Relaxed crystal structures

K3UO2F5 (I41/a), relaxed in r2SCAN:
{"group": "I4_1/a", "origin": 2, "cell": {"a": 9.123, "c": 18.076}, "sites": [["K", "4a", 0, 0.25, 0.125], ["K", "4b", 0, 0.25, 0.625], ["K", "16f", 0.2127, 0.0144, 0.4861], ["U", "8e", 0, 0.25, 0.3534], ["O", "16f", 0.0479, 0.444, 0.8971], ["F", "8e", 0, 0.25, 0.4799], ["F", "16f", 0.019, 0.3951, 0.253], ["F", "16f", 0.0587, 0.4801, 0.3932]]}

KBF4 (Pnma), relaxed in r2SCAN:
{"group": "Pnma", "cell": {"a": 8.099, "b": 5.273, "c": 9.313}, "sites": [["K", "4c", 0.0156, 0.25, 0.2087], ["B", "4c", 0.2623, 0.25, 0.5801], ["F", "4c", 0.2157, 0.25, 0.4354], ["F", "4c", 0.4371, 0.25, 0.5874], ["F", "8d", 0.2033, 0.0325, 0.6484]]}

KBF4 (P4/n), relaxed in r2SCAN:
{"group": "P4/n", "origin": 1, "cell": {"a": 6.146, "c": 4.119}, "sites": [["K", "2c", 0, 0.5, 0.6412], ["B", "2a", 0, 0, 0], ["F", "8g", 0.0819, 0.1681, 0.195]]}

RbKSiF6 (P63mc), relaxed in r2SCAN:
{"group": "P6_3mc", "cell": {"a": 5.733, "c": 9.285}, "sites": [["Rb", "2a", 0, 0, 0.105], ["K", "2b", "1/3", "2/3", 0.881], ["Si", "2b", "1/3", "2/3", 0.2659], ["F", "6c", 0.1923, 0.8077, 0.3686], ["F", "6c", 0.4725, 0.5275, 0.159]]}

RbKSiF6 (P4/nmm), relaxed in r2SCAN:
{"group": "P4/nmm", "origin": 1, "cell": {"a": 5.817, "c": 8.212}, "sites": [["K", "2a", 0, 0, 0], ["Rb", "2b", 0, 0, 0.5], ["Si", "2c", 0, 0.5, 0.237], ["F", "2c", 0, 0.5, 0.0314], ["F", "2c", 0, 0.5, 0.4445], ["F", "8j", 0.2063, 0.7063, 0.2378]]}
